Relaxed structures from a DFT study of these cases:
- a Si dangling bond (backed by one Ge, one O and one Si) with added O near the interface of HfO2/SiO2 on Si0.75Ge0.25(001) strained to Si
- a Si dangling bond (backed by one Ge, one O and one Si) near the interface of HfO2/SiO2 on Si0.75Ge0.25(001) strained to Si

They can include metastable forms and reference structures, such as a clean host or a free molecule. Learned potentials proposed many of the starting structures, and made any amorphous part.

A periodic cell (Ge22H3Hf33O131Si100, charge -1), relaxed in r2SCAN:
289
Lattice="10.8885 0 0 0 10.8885 0 1.0626 -0.3853 38.1647" pbc="T T T"
O 2.84 2.766 0.07
O 8.307 8.136 0.116
Si 4.045 3.863 0.227
Si 9.472 9.272 0.202
Si 1.592 1.75 0.331
Si 1.995 7.059 0.297
Si 4.065 9.389 0.283
Si 7.201 6.983 0.403
Si 7.498 1.802 0.491
Si 9.138 3.571 0.488
Ge 2.822 0.056 1.544
Si 0.239 8.139 1.5
Si 8.51 0.05 1.638
Si 5.672 2.774 1.61
Si 3.065 5.506 1.64
Ge 5.584 8.181 1.632
Ge 8.297 5.391 1.732
Ge 0.064 2.755 1.766
Si 4.289 1.376 2.94
Ge 1.553 4.211 3
Si 9.802 6.791 2.962
Si 1.513 9.522 2.973
Ge 7.015 9.614 2.973
Si 6.91 4.093 3.135
Si 4.33 6.807 3.112
Si 9.761 1.294 3.176
Si 5.607 0.042 4.375
Ge 2.927 2.735 4.361
Si 8.34 2.715 4.429
Si 0.194 5.508 4.433
Si 2.905 8.2 4.372
Ge 8.397 8.159 4.352
Si 0.251 -0.045 4.473
Si 5.644 5.472 4.517
Si 1.582 1.366 5.808
Si 6.968 1.37 5.755
Si 4.252 4.105 5.789
Si 9.728 4.099 5.781
Si 7.034 6.831 5.827
Si 1.555 6.854 5.755
Si 4.278 9.55 5.771
Si 9.734 9.52 5.779
Ge 8.346 0.004 7.138
Si 2.959 0.041 7.172
Si 0.203 2.734 7.16
Ge 5.605 2.717 7.151
Ge 2.892 5.479 7.16
Si 8.403 5.475 7.176
Ge 11.062 8.148 7.175
Si 5.648 8.195 7.168
Si 9.729 1.372 8.523
Ge 6.993 4.12 8.546
Si 4.299 6.819 8.54
Si 4.287 1.369 8.595
Si 1.537 4.102 8.556
Si 9.716 6.801 8.608
Si 6.998 9.538 8.565
Ge 1.563 9.564 8.55
Si 5.681 0.024 9.946
Si 11.027 0.006 9.909
Si 2.942 2.789 9.912
Si 5.61 5.467 9.935
Si 8.35 8.192 9.95
Ge 8.356 2.699 9.953
Si 11.089 5.446 9.957
Ge 2.952 8.167 9.965
Si 1.539 1.394 11.141
Si 9.697 4.109 11.292
Si 1.552 6.798 11.344
Si 6.953 6.833 11.271
Si 4.36 9.555 11.302
Si 6.999 1.343 11.404
Si 4.301 4.117 11.367
Si 9.691 9.556 11.358
Ge 2.934 0.091 12.521
Ge 11.066 2.67 12.564
Si 2.956 5.508 12.726
Ge 8.309 5.487 12.66
Si 11.069 8.174 12.682
Si 8.337 -0.012 12.819
Si 5.658 2.729 12.769
Ge 5.667 8.179 12.765
Ge 1.53 4.086 13.94
Si 1.627 9.568 13.892
Si 9.717 6.824 14.044
Si 4.279 1.32 14.074
Si 9.774 1.339 14.09
Si 7.002 4.108 14.149
Si 4.216 6.891 14.203
Ge 7.033 9.518 14.358
Si 2.635 2.495 15.229
Si 0.544 0.161 15.316
Si 8.761 3.037 15.336
Si 10.974 5.341 15.316
Si 5.847 5.749 15.439
Si 3.239 8.74 15.374
Si 5.035 10.397 15.39
Si 8.267 7.816 15.612
O 1.581 1.351 15.754
O 9.848 4.169 15.827
O 7.054 6.757 15.886
O 0.896 6.207 16.322
O 3.096 3.267 16.583
O 8.173 2.251 16.653
O 11.184 10.227 16.722
H 5.273 -0.045 16.795
O 5.152 5.362 16.864
O 2.526 8.709 16.874
O 8.915 8.052 17.111
Si 1.271 9.34 17.696
Si 2.601 3.374 18.114
O 6.485 3.532 18.143
Si 7.879 2.708 18.172
O 1.069 3.923 18.252
Si 5.317 4.641 18.284
O 9.939 5.875 18.275
Si 9.803 7.478 18.35
O 11.212 8.26 18.441
O 9.252 3.414 18.702
O 2.708 1.897 18.758
O 3.828 4.217 18.799
Si 10.519 4.465 18.811
O 1.932 10.26 18.867
O 7.487 1.446 19.088
O 5.93 5.593 19.455
Si 2.063 0.758 19.677
O 8.996 7.772 19.788
O 0.569 1.3 20.059
O 6.676 10.057 20.143
Si 7.543 0.534 20.4
O 10.77 4.683 20.399
O 9.134 0.244 20.632
O 2.922 0.569 21.039
Si 6.381 5.181 20.953
Si 10.4 1.033 21.218
O 7.827 4.529 21.239
Si 9.189 7.987 21.375
Hf 6.001 8.78 21.452
O 5.282 4.146 21.594
O 6.37 6.645 21.68
O 7.066 1.213 21.785
O 3.249 5.751 21.828
O 10.344 8.95 21.79
Hf 9.722 4.459 21.967
O 10.027 2.405 22.082
O 4.15 8.224 22.07
O 9.319 6.571 22.232
O 7.843 8.553 22.219
O 2.84 3.139 22.329
Si 3.886 4.355 22.346
O 1.547 7.692 22.317
O 11.072 0.281 22.496
Si 3.009 7.175 22.535
O 5.405 10.258 22.726
Hf 3.133 1.026 22.935
O 11.287 4.811 23.311
Hf 0.692 9.23 23.29
Hf 7.58 6.618 23.482
O 2.59 9.948 23.457
Hf 6.575 0.842 23.67
O 4.895 1.942 23.731
O 1.589 1.811 23.906
O 3.84 4.585 24.009
O 6.465 4.991 23.983
Hf 10.433 1.537 24.108
O 8.854 4.857 24.12
O 8.403 1.969 24.166
O 3.339 7.19 24.213
O 5.878 7.595 24.213
Hf 1.843 3.823 24.328
Hf 4.444 9.178 24.272
O 11.459 7.821 24.827
Hf 10.426 6.024 24.888
O 8.724 7.442 24.945
O 10.63 10.596 24.891
O 6.22 10.139 25.041
Hf 5.036 5.91 25.143
O 3.715 0.33 25.225
Hf 7.503 3.596 25.168
O 10.992 3.067 25.419
O 1.374 5.472 25.631
O 6.572 1.66 25.697
Hf 4.536 2.188 25.866
O 2.713 3.006 26.061
O 5.586 4 26.099
Hf 2.155 7.309 26.165
O 3.713 8.764 26.184
O 6.695 6.263 26.489
O 3.757 6.012 26.67
O 8.601 9.758 26.678
O 9.782 5.986 26.767
Hf 6.819 -0.25 26.899
Hf 8.294 7.574 26.934
Hf 10.521 10.411 26.941
O 1.452 0.766 27.009
O 1.279 9.112 27.028
O 7.992 3.745 27.066
Hf 3.021 10.466 27.056
O 9.921 1.441 27.192
Hf 0.936 2.707 27.307
O 4.686 0.89 27.513
O 6.485 8.816 27.711
Hf 6.504 4.904 28.049
O 1.941 6.895 28.23
O 9.97 7.935 28.177
O 7.261 1.123 28.344
O 10.385 3.903 28.359
Hf 8.872 2.485 28.531
O 2.233 3.783 28.477
O 4.896 3.667 28.625
Hf 3.376 5.462 28.65
O 8.019 6.159 28.709
Hf 9.951 5.845 28.903
O 5.219 6.384 29.007
O 2.769 9.709 29.024
O 10.615 10.323 29.03
Hf 0.83 8.501 29.132
Hf 5.591 1.869 29.355
O 0.918 1.857 29.508
Hf 5.758 8.323 29.539
O 7.292 3.454 29.56
O 5.404 10.48 29.822
O 3.721 1.498 30.053
O 11.062 6.926 30.271
O 9.271 1.868 30.429
Hf 2.351 2.96 30.354
O 2.896 5.104 30.538
O 7.374 8.198 30.518
Hf 10.893 0.479 30.738
Hf 3.599 10.354 30.676
O 9.53 4.652 30.893
O 4.397 8.461 31.045
O 0.914 9.349 31.043
O 5.844 2.491 31.394
Hf 7.921 3.229 31.547
O 1.941 0.842 31.758
O 1.047 3.675 31.809
Si 10.567 4.49 32.111
Si 7.702 8.393 32.088
O 3.494 3.369 32.226
O 7.064 4.917 32.221
Hf 11.155 7.857 32.294
O 9.873 0.08 32.431
O 2.383 7.2 32.414
O 9.162 7.831 32.353
O 7.454 9.94 32.465
Hf 2.503 5.171 32.613
Si 4.825 2.589 32.668
O 7.798 1.692 32.782
O 11.224 5.8 32.777
O 6.491 7.578 32.903
O 3.205 9.824 32.859
O 4.254 1.105 33.039
Si 8.401 0.233 33.075
Si 2.741 0.463 33.146
O 4.715 5.931 33.09
Hf 4.045 7.938 33.112
O 9.746 3.573 33.209
Si 6.365 5.925 33.237
O 5.432 3.309 34.001
O 11.185 8.712 34.084
O 1.914 0.769 34.462
O 2.432 5.177 34.574
O 7.176 5.826 34.649
O 8.253 0.05 34.699
Si 9.967 3.421 34.872
O 3.407 7.59 34.969
O 11.496 2.874 35.203
O 8.775 2.492 35.408
O 9.626 4.902 35.41
O 9.248 7.457 35.386
O 3.476 2.532 35.473
Si 5.104 2.786 35.529
Si 10.747 8.126 35.517
Si 1.945 1.951 35.583
Si 8.477 6.048 35.61
Si 2.429 6.429 35.597
Si 7.794 1.224 35.71
O 6.181 1.551 35.657
O 11.809 6.959 35.868
O 5.439 3.78 36.779
O 10.808 9.198 36.765
O 1.849 1.262 37.043
O 2.835 5.856 37.065
O 7.861 5.974 37.109
O 8.116 0.759 37.212
H 5.779 9.576 37.239
H 10.694 3.615 37.33
O 4.015 7.906 37.965

A periodic cell (Ge22H3Hf33O131Si100, charge +3), relaxed in r2SCAN:
289
Lattice="10.8885 0 0 0 10.8885 0 1.0626 -0.3853 38.1647" pbc="T T T"
O 2.832 2.795 0.153
Si 4.043 3.887 0.203
O 8.309 8.162 0.2
Si 9.475 9.294 0.178
Si 1.577 1.78 0.313
Si 1.998 7.073 0.26
Si 4.071 9.424 0.273
Si 7.206 6.996 0.384
Si 7.5 1.826 0.455
Si 9.145 3.604 0.466
Si 0.248 8.164 1.512
Ge 2.822 0.083 1.575
Si 8.507 0.083 1.646
Si 5.68 2.801 1.62
Si 3.06 5.533 1.654
Ge 5.586 8.209 1.656
Ge 10.937 2.788 1.796
Ge 8.305 5.402 1.764
Si 4.292 1.409 2.941
Ge 1.549 4.244 3
Si 9.806 6.82 2.958
Si 1.506 9.549 2.988
Ge 7.014 9.648 2.973
Si 4.319 6.837 3.122
Si 9.745 1.324 3.194
Si 6.903 4.115 3.154
Si 5.603 0.074 4.42
Ge 2.925 2.766 4.404
Si 2.898 8.232 4.405
Ge 8.398 8.189 4.392
Si 0.244 -0.014 4.499
Si 8.328 2.743 4.469
Si 0.181 5.532 4.481
Si 5.635 5.502 4.54
Si 1.568 1.398 5.834
Si 6.962 1.399 5.796
Si 4.25 4.141 5.816
Si 9.713 4.12 5.817
Si 1.55 6.889 5.789
Si 7.022 6.858 5.85
Si 4.267 9.58 5.802
Si 9.732 9.556 5.807
Ge 8.343 0.03 7.202
Si 2.944 0.075 7.215
Ge 5.598 2.756 7.212
Si 11.078 2.759 7.211
Ge 2.885 5.505 7.218
Si 8.389 5.504 7.219
Si 5.64 8.224 7.211
Ge 11.056 8.194 7.24
Si 4.261 1.407 8.634
Si 9.721 1.399 8.586
Si 1.511 4.136 8.598
Ge 6.989 4.158 8.601
Si 4.297 6.85 8.587
Si 9.704 6.828 8.642
Ge 1.545 9.629 8.615
Si 6.99 9.557 8.61
Si 5.668 0.061 9.975
Si 11.014 0.061 10.035
Ge 8.352 2.734 10.033
Si 2.905 2.824 9.961
Si 5.614 5.507 10.02
Si 11.064 5.475 10.015
Ge 2.93 8.198 10.015
Si 8.346 8.203 10.002
Si 1.505 1.501 11.268
Si 4.347 9.59 11.312
Si 6.979 1.367 11.442
Si 4.265 4.14 11.4
Si 9.681 4.157 11.38
Si 1.522 6.833 11.391
Si 6.981 6.859 11.362
Si 9.674 9.539 11.433
Ge 2.915 0.113 12.549
Si 8.319 -0.002 12.847
Si 5.61 2.751 12.79
Ge 11.033 2.795 12.763
Ge 8.284 5.471 12.812
Si 2.97 5.597 12.76
Ge 5.672 8.247 12.795
Si 11.066 8.167 12.803
Si 1.625 9.609 13.932
Si 4.281 1.305 14.083
Si 9.739 1.315 14.136
Ge 1.693 4.145 14.106
Si 6.881 4.097 14.229
Si 9.639 6.89 14.221
Si 4.231 6.969 14.209
Ge 6.982 9.6 14.401
Si 2.7 2.431 15.321
Si 0.525 0.17 15.381
Si 8.541 2.865 15.374
Si 3.266 8.801 15.392
Si 5.764 5.787 15.522
Si 5.033 10.466 15.471
O 1.098 5.145 15.555
Si 8.134 7.903 15.659
O 1.543 1.38 15.789
O 9.597 4.038 15.86
Si 10.442 5.411 15.872
O 6.997 6.775 15.954
O 8.057 2.055 16.7
O 3.184 3.175 16.661
O 2.508 8.641 16.85
O 11.2 10.214 16.767
H 5.274 0.036 16.866
O 4.998 5.459 16.912
O 8.891 8.073 17.116
O 10.222 5.799 17.659
Si 1.311 9.327 17.723
O 6.447 3.605 17.926
Si 7.764 2.698 18.168
Si 2.641 3.271 18.187
O 1.077 3.812 18.227
Si 5.272 4.663 18.297
Si 9.835 7.443 18.268
O 11.276 8.127 18.309
O 9.18 3.461 18.559
Si 10.522 4.363 18.731
O 2.741 1.8 18.799
O 3.813 4.184 18.851
O 1.964 10.186 18.903
O 7.297 1.587 19.2
O 5.954 5.561 19.443
O 9.101 7.463 19.702
Si 2.086 0.682 19.758
O 0.589 1.232 20.059
O 6.634 10.063 20.102
O 10.615 4.912 20.206
O 9.111 0.284 20.434
Si 7.498 0.53 20.409
Si 6.394 5.177 20.965
O 2.938 0.486 21.092
Si 10.342 1.014 21.171
O 7.848 4.532 21.201
Si 9.264 7.921 21.3
Hf 6 8.8 21.476
O 10.447 8.905 21.535
O 5.307 4.126 21.579
O 6.385 6.652 21.648
O 7.128 1.136 21.84
O 3.274 5.722 21.793
Hf 9.74 4.466 21.946
O 10.024 2.437 21.953
O 4.144 8.21 21.974
O 7.92 8.538 22.075
O 9.381 6.567 22.225
O 2.887 3.101 22.316
Si 3.912 4.336 22.343
O 1.557 7.65 22.273
O 10.879 0.228 22.48
Si 3.028 7.156 22.491
O 5.385 10.265 22.739
Hf 3.173 1.004 22.997
O 11.316 4.783 23.232
Hf 0.68 9.193 23.21
O 2.549 9.914 23.44
Hf 7.601 6.626 23.45
Hf 6.588 0.822 23.727
O 1.556 1.778 23.825
O 4.932 1.956 23.754
O 3.852 4.586 23.992
O 8.882 4.833 24.027
O 6.491 5.01 23.954
Hf 10.419 1.504 24.113
O 8.41 1.972 24.14
O 5.899 7.619 24.14
O 3.366 7.193 24.166
Hf 1.851 3.798 24.299
Hf 4.431 9.168 24.274
Hf 10.436 6.008 24.849
O 11.457 7.807 24.76
O 8.733 7.43 24.907
O 10.642 10.579 24.88
Hf 7.514 3.594 25.146
Hf 5.052 5.919 25.116
O 6.204 10.127 25.062
O 3.704 0.328 25.171
O 11.006 3.063 25.384
O 1.388 5.462 25.567
O 6.603 1.657 25.712
Hf 4.56 2.197 25.887
O 2.718 2.978 26.016
O 5.598 4.005 26.054
Hf 2.15 7.298 26.132
O 3.714 8.751 26.164
O 6.698 6.262 26.455
O 3.758 6.01 26.634
O 9.799 5.975 26.723
O 8.598 9.748 26.658
Hf 8.302 7.569 26.913
Hf 10.516 10.399 26.928
Hf 6.812 10.614 26.928
O 1.453 0.758 26.991
O 8.003 3.744 27.038
O 1.276 9.097 26.994
Hf 3.012 10.454 27.033
O 9.922 1.438 27.162
Hf 0.936 2.696 27.286
O 4.692 0.852 27.486
O 6.507 8.778 27.709
Hf 6.511 4.898 28.022
O 9.979 7.923 28.144
O 1.922 6.867 28.191
O 7.269 1.109 28.349
O 10.393 3.895 28.338
O 2.25 3.758 28.448
Hf 8.876 2.478 28.513
O 4.91 3.624 28.56
Hf 3.37 5.451 28.615
O 8.032 6.152 28.673
Hf 9.963 5.84 28.873
O 5.22 6.355 28.984
O 2.768 9.69 28.989
O 10.618 10.312 29.015
Hf 0.836 8.496 29.106
Hf 5.598 1.857 29.346
O 0.921 1.848 29.493
O 7.296 3.455 29.541
Hf 5.768 8.294 29.533
O 5.398 10.446 29.789
O 3.731 1.482 30.047
Hf 2.355 2.947 30.336
O 11.059 6.932 30.257
O 9.272 1.863 30.416
O 2.896 5.099 30.51
O 7.382 8.18 30.521
Hf 3.592 10.332 30.646
Hf 10.896 0.474 30.721
O 9.536 4.646 30.881
O 4.397 8.442 31.035
O 0.941 9.349 31.021
O 5.857 2.482 31.385
Hf 7.929 3.229 31.524
O 1.947 0.848 31.753
O 1.059 3.677 31.797
Si 10.58 4.493 32.093
Si 7.709 8.397 32.085
O 3.508 3.375 32.208
O 7.079 4.91 32.231
Hf 11.161 7.856 32.261
O 9.884 0.074 32.424
O 2.391 7.204 32.41
O 9.171 7.842 32.37
O 7.455 9.946 32.459
Hf 2.514 5.176 32.581
Si 4.833 2.592 32.652
O 7.818 1.707 32.795
O 11.233 5.805 32.762
O 3.224 9.832 32.849
O 6.499 7.581 32.908
Si 8.41 0.237 33.058
Si 2.753 0.468 33.132
O 4.26 1.125 33.071
O 4.721 5.931 33.087
Hf 4.058 7.944 33.088
O 9.767 3.58 33.211
Si 6.37 5.928 33.227
O 5.434 3.32 33.995
O 11.211 8.699 34.079
O 1.931 0.774 34.463
O 2.423 5.176 34.564
O 8.265 0.053 34.694
O 7.177 5.831 34.658
Si 9.978 3.43 34.855
O 3.42 7.598 34.973
O 11.501 2.884 35.233
O 8.799 2.502 35.435
O 9.636 4.902 35.43
O 9.261 7.462 35.423
O 3.486 2.538 35.522
Si 5.11 2.793 35.505
Si 10.767 8.12 35.496
Si 1.95 1.962 35.563
Si 8.487 6.05 35.589
Si 2.439 6.436 35.563
Si 7.806 1.236 35.681
O 6.194 1.572 35.677
O 11.83 6.975 35.917
O 5.435 3.786 36.783
O 10.804 9.205 36.765
O 1.843 1.285 37.053
O 2.859 5.862 37.056
O 7.878 5.981 37.116
O 8.111 0.768 37.209
H 5.785 9.622 37.241
H 10.749 3.698 37.348
O 4.023 7.934 38.001

A periodic cell (Ge22H3Hf33O131Si100, charge +1, net moment 2 μB), relaxed in r2SCAN:
289
Lattice="10.8885 0 0 0 10.8885 0 1.0626 -0.3853 38.1647" pbc="T T T"
O 2.842 2.768 0.111
Si 4.048 3.866 0.209
O 8.314 8.137 0.158
Si 9.477 9.274 0.184
Si 1.589 1.753 0.314
Si 2 7.055 0.272
Si 4.075 9.394 0.265
Si 7.207 6.979 0.387
Si 7.503 1.803 0.465
Si 9.146 3.574 0.466
Ge 2.827 0.056 1.544
Si 0.249 8.141 1.493
Si 8.513 0.056 1.632
Si 5.681 2.778 1.604
Si 3.067 5.509 1.637
Ge 5.589 8.183 1.633
Ge 8.306 5.383 1.734
Ge 0.059 2.757 1.77
Si 4.296 1.378 2.922
Si 9.81 6.791 2.941
Ge 1.556 4.212 2.982
Si 1.518 9.521 2.965
Ge 7.02 9.617 2.957
Si 6.915 4.09 3.132
Si 4.331 6.808 3.104
Si 9.761 1.294 3.173
Si 5.61 0.042 4.377
Ge 2.931 2.735 4.362
Si 8.341 2.714 4.433
Si 0.192 5.503 4.435
Si 2.908 8.2 4.372
Ge 8.403 8.158 4.35
Si 0.256 -0.046 4.469
Si 5.647 5.473 4.513
Si 1.56 6.848 5.747
Si 1.585 1.365 5.801
Si 6.972 1.365 5.752
Si 4.257 4.104 5.78
Si 9.73 4.094 5.779
Si 7.038 6.829 5.819
Si 4.282 9.548 5.766
Si 9.74 9.517 5.77
Ge 8.35 -0.005 7.144
Si 2.962 0.041 7.17
Si 0.207 2.731 7.162
Ge 5.606 2.713 7.154
Ge 2.897 5.474 7.166
Si 8.405 5.471 7.175
Ge 11.064 8.142 7.177
Si 5.654 8.194 7.167
Si 9.73 1.367 8.519
Ge 6.994 4.117 8.538
Si 4.309 6.816 8.536
Ge 1.566 9.563 8.54
Si 4.287 1.366 8.593
Si 1.538 4.098 8.555
Si 9.717 6.795 8.604
Si 7.001 9.531 8.568
Si 5.681 0.02 9.947
Si 11.028 -0.002 9.913
Si 2.944 2.788 9.915
Si 5.621 5.463 9.945
Ge 8.347 2.688 9.955
Si 11.09 5.441 9.958
Ge 2.957 8.169 9.962
Si 8.355 8.18 9.953
Si 1.55 1.382 11.137
Si 9.69 4.101 11.281
Si 1.557 6.8 11.329
Si 6.967 6.825 11.285
Si 4.365 9.547 11.299
Si 6.992 1.336 11.407
Si 4.307 4.109 11.367
Si 9.691 9.543 11.357
Ge 2.938 0.085 12.534
Ge 11.038 2.64 12.559
Si 2.974 5.535 12.717
Ge 8.309 5.455 12.692
Si 11.092 8.175 12.687
Si 8.334 -0.027 12.812
Si 5.659 2.728 12.782
Ge 5.667 8.169 12.772
Ge 1.567 4.051 13.862
Si 1.634 9.568 13.905
Si 9.718 6.834 14.037
Si 4.275 1.321 14.081
Si 9.764 1.309 14.089
Si 6.988 4.093 14.182
Si 4.217 6.898 14.217
Ge 7.032 9.508 14.349
Si 0.534 0.151 15.335
Si 2.621 2.497 15.269
Si 10.965 5.27 15.3
Si 8.74 2.984 15.353
Si 3.24 8.744 15.4
Si 5.043 10.403 15.417
Si 5.832 5.745 15.473
O 1.551 1.365 15.747
Si 8.269 7.805 15.652
O 9.861 4.122 15.784
O 7.064 6.739 15.88
O 1.055 6.093 16.181
O 3.068 3.293 16.593
O 8.198 2.204 16.675
O 11.182 10.22 16.729
H 5.31 -0.039 16.814
O 5.112 5.405 16.884
O 2.512 8.702 16.878
O 8.923 8.054 17.123
Si 1.272 9.348 17.726
O 6.485 3.556 18.032
Si 2.591 3.376 18.146
Si 7.864 2.716 18.183
O 9.997 5.88 18.183
O 1.062 3.933 18.261
Si 5.317 4.646 18.294
Si 9.801 7.47 18.382
O 11.219 8.241 18.423
O 2.699 1.887 18.743
O 9.236 3.446 18.676
O 3.833 4.209 18.805
Si 10.511 4.478 18.832
O 1.936 10.268 18.874
O 7.428 1.496 19.121
O 5.955 5.572 19.454
Si 2.066 0.765 19.705
O 8.995 7.732 19.794
O 0.571 1.307 20.063
O 6.668 10.065 20.138
Si 7.53 0.542 20.413
O 10.738 4.734 20.399
O 9.131 0.269 20.581
O 2.933 0.573 21.047
Si 6.386 5.186 20.973
Si 10.386 1.041 21.217
O 7.829 4.526 21.236
Si 9.19 7.989 21.389
Hf 5.994 8.799 21.474
O 5.28 4.153 21.594
O 6.379 6.659 21.672
O 10.36 8.954 21.742
O 7.077 1.205 21.806
O 3.249 5.753 21.822
Hf 9.713 4.464 21.998
O 4.144 8.227 22.047
O 10.02 2.418 22.068
O 9.316 6.58 22.244
O 7.851 8.571 22.218
O 2.846 3.138 22.329
O 1.544 7.693 22.307
Si 3.884 4.361 22.352
O 11.035 0.28 22.495
Si 3.007 7.18 22.529
O 5.387 10.276 22.735
Hf 3.143 1.031 22.959
O 11.288 4.817 23.309
Hf 0.686 9.23 23.28
Hf 7.576 6.636 23.497
O 2.577 9.951 23.451
Hf 6.574 0.846 23.695
O 4.9 1.958 23.745
O 1.581 1.811 23.896
O 3.836 4.596 24.01
O 6.464 5.005 23.978
Hf 10.426 1.536 24.117
O 8.854 4.861 24.112
O 8.4 1.979 24.167
O 3.338 7.201 24.205
O 5.873 7.612 24.202
Hf 1.84 3.826 24.332
Hf 4.431 9.187 24.281
O 11.456 7.823 24.817
Hf 10.425 6.028 24.894
O 8.725 7.449 24.95
O 10.627 10.596 24.89
O 6.212 10.143 25.049
Hf 5.032 5.919 25.141
O 3.707 0.337 25.214
Hf 7.497 3.603 25.17
O 10.989 3.072 25.416
O 1.373 5.475 25.631
O 6.574 1.665 25.709
Hf 4.536 2.197 25.88
O 2.709 3.007 26.058
O 5.582 4.008 26.091
Hf 2.149 7.313 26.164
O 3.708 8.769 26.185
O 6.693 6.266 26.483
O 3.753 6.019 26.667
O 8.595 9.761 26.681
O 9.78 5.986 26.769
Hf 6.812 -0.254 26.912
Hf 8.289 7.579 26.941
Hf 10.514 10.414 26.94
O 1.445 0.77 27.007
O 1.271 9.113 27.024
O 7.988 3.748 27.066
Hf 3.012 10.47 27.055
O 9.915 1.446 27.186
Hf 0.928 2.71 27.306
O 4.68 0.884 27.512
O 6.487 8.805 27.713
Hf 6.498 4.907 28.046
O 1.931 6.894 28.228
O 9.964 7.934 28.18
O 7.257 1.12 28.351
O 10.38 3.902 28.363
Hf 8.866 2.485 28.529
O 2.229 3.782 28.477
O 4.892 3.656 28.61
Hf 3.366 5.464 28.643
O 8.013 6.159 28.709
Hf 9.945 5.845 28.902
O 5.212 6.377 29.006
O 2.761 9.707 29.018
O 10.609 10.325 29.029
Hf 0.824 8.503 29.127
Hf 5.586 1.868 29.352
O 0.913 1.856 29.509
Hf 5.757 8.315 29.54
O 7.285 3.455 29.559
O 5.395 10.466 29.813
O 3.72 1.493 30.059
O 11.055 6.93 30.276
O 9.262 1.868 30.431
Hf 2.348 2.957 30.35
O 2.894 5.105 30.537
O 7.374 8.193 30.522
Hf 10.887 0.48 30.735
Hf 3.592 10.347 30.668
O 9.523 4.651 30.897
O 4.392 8.454 31.047
O 0.916 9.352 31.04
O 5.844 2.485 31.396
Hf 7.916 3.227 31.54
O 1.937 0.845 31.762
O 1.046 3.678 31.808
Si 10.566 4.491 32.109
Si 7.698 8.397 32.09
O 3.492 3.37 32.227
O 7.064 4.914 32.228
Hf 11.149 7.855 32.278
O 9.872 0.079 32.434
O 2.378 7.202 32.417
O 9.158 7.838 32.37
O 7.445 9.945 32.464
Hf 2.5 5.173 32.599
Si 4.822 2.589 32.663
O 7.799 1.701 32.8
O 11.219 5.802 32.78
O 6.488 7.581 32.908
O 3.208 9.827 32.861
Si 8.397 0.235 33.069
Si 2.741 0.463 33.143
O 4.251 1.113 33.062
O 4.712 5.93 33.094
Hf 4.044 7.94 33.1
O 9.751 3.572 33.215
Si 6.36 5.928 33.232
O 5.43 3.312 34
O 11.197 8.703 34.085
O 1.917 0.768 34.467
O 2.421 5.17 34.573
O 8.254 0.045 34.699
O 7.172 5.828 34.653
Si 9.967 3.421 34.865
O 3.408 7.591 34.975
O 11.494 2.876 35.222
O 8.785 2.491 35.431
O 9.626 4.896 35.425
O 9.252 7.455 35.408
O 3.477 2.533 35.502
Si 5.103 2.786 35.515
Si 10.755 8.119 35.505
Si 1.944 1.955 35.572
Si 8.479 6.045 35.596
Si 2.43 6.427 35.579
Si 7.795 1.224 35.695
O 6.183 1.557 35.671
O 11.816 6.963 35.901
O 5.436 3.78 36.779
O 10.803 9.2 36.763
O 1.844 1.268 37.047
O 2.845 5.848 37.058
O 7.864 5.972 37.109
O 8.107 0.751 37.209
H 5.79 9.585 37.227
H 10.732 3.648 37.333
O 4.025 7.906 37.976
